Relaxed structures: P63/mmc Na3As(0001) on R3m GeTe(11-20)

6 cells of Na3As(0001) on 5 of GeTe(11-20), with [1-210] along [4-40-1]; the film is strained by +3.2% and −3.7% in the plane and +0.2% along its normal. The learned potential PET-MAD placed the film on the substrate, for up to three pairs of terminations. DFT then relaxed up to 6 Å on each side of the interface, with the rest of the substrate held and the rest of the film rigid, and the same atoms of each slab alone.

The interface (30 As, 55 Ge, 90 Na and 55 Te atoms), relaxed in r2SCAN+rVV10:
230
Lattice="-8.358 6.0019 0 -4.8815 -12.0039 0 0 0 57.6" pbc="T T F"
Te -5.096 -9.243 6.821
Te -9.135 -3.241 6.821
Te -4.815 -3.241 6.821
Te -8.854 2.761 6.821
Te -4.534 2.761 6.821
Ge -9.22 -5.934 7.091
Ge -4.9 -5.934 7.091
Ge -8.939 0.068 7.091
Ge -4.619 0.068 7.091
Ge -0.3 0.068 7.091
Ge -7.121 -9.067 8.702
Ge -11.16 -3.065 8.702
Ge -6.84 -3.065 8.702
Ge -2.521 -3.065 8.702
Ge -6.559 2.937 8.702
Te -11.437 -6.221 8.895
Te -7.117 -6.221 8.895
Te -2.798 -6.221 8.895
Te -6.836 -0.219 8.895
Te -2.517 -0.219 8.895
Te -5.059 -9.209 11.088
Te -9.098 -3.207 11.088
Te -4.778 -3.207 11.088
Te -8.817 2.794 11.088
Te -4.497 2.794 11.088
Ge -4.968 -11.926 11.167
Ge -9.007 -5.924 11.167
Ge -4.687 -5.924 11.167
Ge -8.726 0.078 11.167
Ge -4.406 0.078 11.167
Ge -6.919 -9.016 13.151
Te -11.387 -6.209 13.151
Te -7.068 -6.209 13.151
Te -2.748 -6.209 13.151
Ge -10.958 -3.014 13.151
Ge -6.638 -3.014 13.151
Ge -2.319 -3.014 13.151
Te -6.787 -0.207 13.151
Te -2.467 -0.207 13.151
Ge -6.358 2.988 13.151
Te -5.049 -9.21 15.24
Ge -8.939 -6.015 15.24
Ge -4.619 -6.015 15.24
Te -9.087 -3.208 15.24
Te -4.768 -3.208 15.24
Ge -8.658 -0.013 15.24
Ge -4.338 -0.013 15.24
Ge -0.019 -0.013 15.24
Te -8.806 2.794 15.24
Te -4.487 2.794 15.24
Ge -6.919 -9.016 17.328
Te -11.387 -6.209 17.328
Te -7.068 -6.209 17.328
Te -2.748 -6.209 17.328
Ge -10.958 -3.014 17.328
Ge -6.638 -3.014 17.328
Ge -2.319 -3.014 17.328
Te -6.787 -0.207 17.328
Te -2.467 -0.207 17.328
Ge -6.358 2.988 17.328
Te -5.049 -9.21 19.416
Ge -8.939 -6.015 19.416
Ge -4.619 -6.015 19.416
Te -9.087 -3.208 19.416
Te -4.768 -3.208 19.416
Ge -8.658 -0.013 19.416
Ge -4.338 -0.013 19.416
Ge -0.019 -0.013 19.416
Te -8.806 2.794 19.416
Te -4.487 2.794 19.416
Ge -6.919 -9.016 21.505
Te -11.387 -6.209 21.505
Te -7.068 -6.209 21.505
Te -2.748 -6.209 21.505
Ge -10.958 -3.014 21.505
Ge -6.638 -3.014 21.505
Ge -2.319 -3.014 21.505
Te -6.787 -0.207 21.505
Te -2.467 -0.207 21.505
Ge -6.358 2.988 21.505
Ge -4.785 -5.986 23.415
Ge -9.125 -6.066 23.619
Te -9.113 -3.227 23.649
Te -4.798 -3.223 23.573
Ge -0.224 -0.021 23.562
Te -8.784 2.779 23.578
Te -4.49 2.778 23.65
Te -5.082 -9.221 23.65
Ge -8.752 -0.058 23.701
Ge -4.446 -0.016 23.688
Ge -6.8 -3.004 25.499
Ge -2.429 -2.911 25.519
Te -2.751 -6.144 25.551
Te -2.424 -0.186 25.569
Te -11.491 -6.306 25.742
Te -7.207 -6.247 25.709
Ge -11.16 -2.938 25.681
Te -6.829 -0.274 25.697
Ge -6.433 2.859 25.694
Ge -6.888 -9.015 25.856
Ge -9.345 -6.229 27.433
Ge -9.729 0.265 27.791
Te -4.571 2.473 27.827
Te -9.132 2.856 27.763
Te -4.935 -8.366 27.909
Te -9.428 -3.502 27.865
Te -4.918 -3.053 27.886
Na -3.01 -0.592 28.522
Na -7.309 -1.305 28.765
Na -6.739 -5.408 28.939
Na -6.815 4.486 29.001
Ge -3.197 -4.574 29.186
Ge -11.998 -4.331 29.298
Na -7.162 -8.998 29.789
Na -10.458 -1.496 30.038
Ge -5.581 1.027 29.973
Na -8.71 1.242 30.769
Na -9.103 -4.07 31.032
Na -4.997 -2.007 31.021
Na -5 -6.923 31.178
Na -0.525 0.091 31.253
As -3.528 0.643 31.309
Na -9.609 -8.523 31.375
As -3.374 -4.562 31.525
As -7.732 -6.534 31.57
As -12.057 -3.495 31.598
As -7.819 -1.503 31.63
As -7.454 3.573 31.713
Na -10.783 -6.115 32.835
Na -6.52 -4.156 32.793
Na -1.833 -2.396 32.837
Na -6.426 0.86 32.919
Na -6.669 -9.018 32.968
Na -10.363 -1.115 33.021
Na -7.973 -6.464 34.449
Na -3.423 0.459 34.376
Na -3.629 -4.508 34.505
Na -12.109 -3.536 34.497
Na -7.648 -1.579 34.489
Na -7.443 3.525 34.531
As -6.635 -9.275 35.939
Na -5.086 -6.9 35.939
As -10.814 -6.274 35.939
As -6.401 -4.274 35.939
Na -9.265 -3.899 35.939
As -1.988 -2.273 35.939
Na -4.851 -1.898 35.939
As -10.58 -1.273 35.939
Na -0.438 0.102 35.939
As -6.167 0.728 35.939
Na -9.03 1.103 35.939
Na -4.617 3.103 35.939
Na -7.957 -6.531 37.455
Na -3.544 -4.53 37.455
Na -12.136 -3.53 37.455
Na -7.723 -1.529 37.455
Na -3.31 0.471 37.455
Na -7.489 3.472 37.455
Na -6.632 -9.202 38.898
Na -10.811 -6.201 38.898
Na -6.398 -4.2 38.898
Na -1.985 -2.2 38.898
Na -10.577 -1.2 38.898
Na -6.164 0.801 38.898
Na -5.09 -6.834 40.412
As -7.955 -6.46 40.414
As -3.542 -4.46 40.414
Na -9.269 -3.833 40.412
As -12.134 -3.459 40.414
Na -4.856 -1.832 40.412
As -7.721 -1.459 40.414
Na -0.443 0.168 40.412
As -3.308 0.542 40.414
Na -9.035 1.169 40.412
Na -4.622 3.169 40.412
As -7.487 3.543 40.414
Na -6.632 -9.204 41.928
Na -10.811 -6.203 41.928
Na -6.398 -4.202 41.928
Na -1.984 -2.201 41.928
Na -10.577 -1.201 41.928
Na -6.163 0.8 41.928
Na -7.957 -6.531 43.374
Na -3.543 -4.531 43.374
Na -12.136 -3.53 43.374
Na -7.722 -1.53 43.374
Na -3.309 0.471 43.374
Na -7.488 3.472 43.374
As -6.635 -9.275 44.888
Na -5.086 -6.9 44.888
As -10.814 -6.274 44.888
As -6.401 -4.274 44.888
Na -9.265 -3.899 44.888
As -1.988 -2.273 44.888
Na -4.851 -1.898 44.888
As -10.58 -1.273 44.888
Na -0.438 0.102 44.888
As -6.167 0.728 44.888
Na -9.03 1.103 44.888
Na -4.617 3.103 44.888
Na -7.956 -6.514 46.41
Na -3.543 -4.513 46.41
Na -12.135 -3.513 46.41
Na -7.722 -1.512 46.41
Na -3.308 0.489 46.41
Na -7.487 3.49 46.41
Na -6.634 -9.174 47.825
Na -10.813 -6.173 47.825
Na -6.4 -4.172 47.825
Na -1.986 -2.171 47.825
Na -10.579 -1.171 47.825
Na -6.165 0.829 47.825
Na -5.095 -6.788 49.31
Na -9.274 -3.787 49.31
Na -4.861 -1.786 49.31
Na -0.448 0.214 49.31
Na -9.04 1.215 49.31
Na -4.627 3.215 49.31
As -7.962 -6.395 49.388
As -3.549 -4.395 49.388
As -12.141 -3.394 49.388
As -7.728 -1.394 49.388
As -3.315 0.607 49.388
As -7.494 3.608 49.388
Na -6.626 -9.206 50.83
Na -10.805 -6.205 50.83
Na -6.392 -4.205 50.83
Na -1.978 -2.204 50.83
Na -10.571 -1.204 50.83
Na -6.157 0.797 50.83

The strained slab of P63/mmc Na3As(0001) alone (30 As and 90 Na atoms), relaxed in r2SCAN+rVV10:
120
Lattice="-8.358 6.0019 0 -4.8815 -12.0039 0 0 0 34.56" pbc="T T F"
Na -6.486 -9.654 6.817
Na -10.426 -1.657 6.816
Na -6.03 0.377 6.823
Na -11.077 -5.945 7.037
Na -6.694 -3.945 7.034
Na -2.256 -1.949 7.03
Na -5.229 -6.745 8.008
Na -9.181 1.255 8.027
Na -4.755 3.255 8.027
As -3.917 -9.386 8.303
As -7.865 -1.382 8.3
As -3.445 0.612 8.302
As -8.121 -6.342 8.421
As -3.71 -4.341 8.421
As -7.65 3.656 8.418
Na -4.998 -1.767 8.828
Na -0.573 0.232 8.846
Na -9.405 -3.764 8.867
Na -6.875 -8.925 9.811
Na -10.838 -0.922 9.81
Na -6.419 1.076 9.817
Na -10.808 -6.393 9.949
Na -6.386 -4.392 9.948
Na -1.996 -2.369 9.944
Na -3.927 -9.441 11.293
Na -7.87 -1.438 11.289
Na -3.462 0.568 11.29
Na -8.09 -6.471 11.407
Na -3.671 -4.468 11.406
Na -7.631 3.531 11.405
As -6.762 -9.232 12.864
Na -5.213 -6.856 12.864
As -10.941 -6.231 12.864
As -6.528 -4.23 12.864
Na -9.392 -3.855 12.864
As -2.115 -2.229 12.864
Na -4.979 -1.855 12.864
As -10.707 -1.229 12.864
Na -0.565 0.146 12.864
As -6.294 0.772 12.864
Na -9.158 1.146 12.864
Na -4.744 3.147 12.864
Na -3.905 -9.488 14.379
Na -8.084 -6.487 14.379
Na -3.671 -4.487 14.379
Na -7.85 -1.486 14.379
Na -3.437 0.515 14.379
Na -7.616 3.516 14.379
Na -6.759 -9.158 15.822
Na -10.938 -6.157 15.822
Na -6.525 -4.157 15.822
Na -2.112 -2.156 15.822
Na -10.704 -1.156 15.822
Na -6.291 0.845 15.822
As -3.904 -9.417 17.338
Na -5.217 -6.79 17.337
As -8.082 -6.416 17.338
As -3.669 -4.416 17.338
Na -9.396 -3.789 17.337
Na -4.983 -1.789 17.337
As -7.848 -1.415 17.338
Na -0.57 0.212 17.337
As -3.435 0.586 17.338
Na -9.162 1.212 17.337
Na -4.749 3.213 17.337
As -7.614 3.587 17.338
Na -6.759 -9.16 18.853
Na -10.938 -6.159 18.853
Na -6.525 -4.158 18.853
Na -2.112 -2.158 18.853
Na -10.704 -1.157 18.853
Na -6.291 0.843 18.853
Na -3.905 -9.489 20.299
Na -8.084 -6.488 20.299
Na -3.671 -4.487 20.299
Na -7.849 -1.486 20.299
Na -3.436 0.515 20.299
Na -7.615 3.516 20.299
As -6.762 -9.232 21.813
Na -5.213 -6.856 21.813
As -10.941 -6.231 21.813
As -6.528 -4.23 21.813
Na -9.392 -3.855 21.813
As -2.115 -2.229 21.813
Na -4.979 -1.855 21.813
As -10.707 -1.229 21.813
Na -0.565 0.146 21.813
As -6.294 0.772 21.813
Na -9.158 1.146 21.813
Na -4.744 3.147 21.813
Na -3.904 -9.471 23.335
Na -8.083 -6.47 23.335
Na -3.67 -4.469 23.335
Na -7.849 -1.468 23.335
Na -3.436 0.532 23.335
Na -7.615 3.533 23.335
Na -6.761 -9.13 24.75
Na -10.94 -6.129 24.75
Na -6.527 -4.128 24.75
Na -2.114 -2.128 24.75
Na -10.706 -1.127 24.75
Na -6.292 0.873 24.75
Na -5.222 -6.744 26.235
Na -9.401 -3.743 26.235
Na -4.988 -1.743 26.235
Na -0.575 0.258 26.235
Na -9.167 1.258 26.235
Na -4.754 3.259 26.235
As -3.91 -9.353 26.313
As -8.089 -6.352 26.313
As -3.676 -4.351 26.313
As -7.855 -1.35 26.313
As -3.442 0.65 26.313
As -7.621 3.651 26.313
Na -6.753 -9.163 27.755
Na -10.932 -6.162 27.755
Na -6.519 -4.161 27.755
Na -2.106 -2.16 27.755
Na -10.698 -1.16 27.755
Na -6.285 0.841 27.755
